Relaxed crystal structures

MnFe3B4 (Pm), relaxed in PBE:
{"group": "Pm", "cell": {"a": 5.409, "b": 2.955, "c": 4.029, "beta": 89.94}, "sites": [["Mn", "1a", 0.177, 0, 0.122], ["Fe", "1b", 0.3154, 0.5, 0.6206], ["Fe", "1b", 0.8226, 0.5, 0.8816], ["Fe", "1a", 0.674, 0, 0.3802], ["B", "1a", 0.0288, 0, 0.6182], ["B", "1b", 0.4656, 0.5, 0.1173], ["B", "1b", 0.9604, 0.5, 0.3843], ["B", "1a", 0.5342, 0, 0.8817]]}

Fe2NiB (Pnma), relaxed in PBE:
{"group": "Pnma", "cell": {"a": 5.343, "b": 6.585, "c": 4.419}, "sites": [["Fe", "8d", 0.1797, 0.061, 0.3519], ["Ni", "4c", 0.0276, 0.25, 0.8682], ["B", "4c", 0.8759, 0.25, 0.4461]]}

Fe3CoB4 (Pm), relaxed in PBE:
{"group": "Pm", "cell": {"a": 5.357, "b": 2.973, "c": 3.983, "beta": 89.61}, "sites": [["Co", "1a", 0.178, 0, 0.122], ["Fe", "1b", 0.3309, 0.5, 0.6228], ["Fe", "1b", 0.8205, 0.5, 0.8741], ["Fe", "1a", 0.6842, 0, 0.3775], ["B", "1a", 0.0411, 0, 0.6177], ["B", "1b", 0.4633, 0.5, 0.1196], ["B", "1b", 0.9752, 0.5, 0.3768], ["B", "1a", 0.5337, 0, 0.8846]]}

MnFe3B4 (Pmc21), relaxed in PBE:
{"group": "Pmc2_1", "cell": {"a": 2.949, "b": 8.059, "c": 5.419}, "sites": [["Mn", "2a", 0, 0.937, 0.177], ["Fe", "2a", 0, 0.4345, 0.1697], ["Fe", "2b", 0.5, 0.1831, 0.3275], ["Fe", "2b", 0.5, 0.6861, 0.3073], ["B", "2a", 0, 0.1885, 0.0328], ["B", "2a", 0, 0.6801, 0.026], ["B", "2b", 0.5, 0.9289, 0.4675], ["B", "2b", 0.5, 0.4367, 0.456]]}
